Relaxed surfaces of CBe5O5 (Cm)

Miller indices refer to the conventional cell with roughly a = 30.1 Å, b = 2.6 Å, c = 3.9 Å, beta = 97.4°. A slab's termination, or an adsorbate's site, needn't be the most stable one. Unless it was free, the lattice is the bulk crystal's, which may come from another functional.

A (100) slab (20 Be, 4 C and 20 O atoms), relaxed in r2SCAN with the first 20 atoms held:
44
Lattice="2.6282 0 0 0 7.737 0 0 0 28.4189" pbc="T T F"
O 1.314 1.749 11.017
O 1.314 5.617 11.017
Be 0 0.799 11.073
Be 0 4.667 11.073
O 0 3.685 12.339
O 0 7.553 12.339
Be 1.314 2.717 12.382
Be 1.314 6.586 12.382
Be 0 0.788 13.728
O 1.314 1.754 13.681
Be 0 4.657 13.728
O 1.314 5.623 13.681
O 0 3.69 15.017
O 0 7.559 15.017
Be 1.314 2.723 15.062
Be 1.314 6.591 15.062
Be 0 0.791 16.401
O 1.314 1.758 16.355
Be 0 4.66 16.401
O 1.314 5.626 16.355
O 0 7.59 6.977
Be 1.314 6.784 7.245
C 0 1.139 7.658
C 1.314 1.659 8.027
C 1.314 5.26 8.161
C 0 4.752 8.558
Be 1.314 2.641 9.523
O 0 3.726 9.606
O 0 7.497 9.844
Be 1.314 6.734 9.862
Be 1.314 2.74 17.736
O 0 3.717 17.745
Be 1.314 6.566 17.685
O 0 7.529 17.715
Be 0 0.899 18.905
O 1.314 1.704 18.978
O 1.314 5.656 19.083
Be 0 4.633 19.151
Be 1.314 6.729 20.205
O 0 3.791 20.48
O 0 7.465 20.568
Be 1.314 3.063 20.815
Be 0 1.055 21.493
O 1.314 1.753 21.728
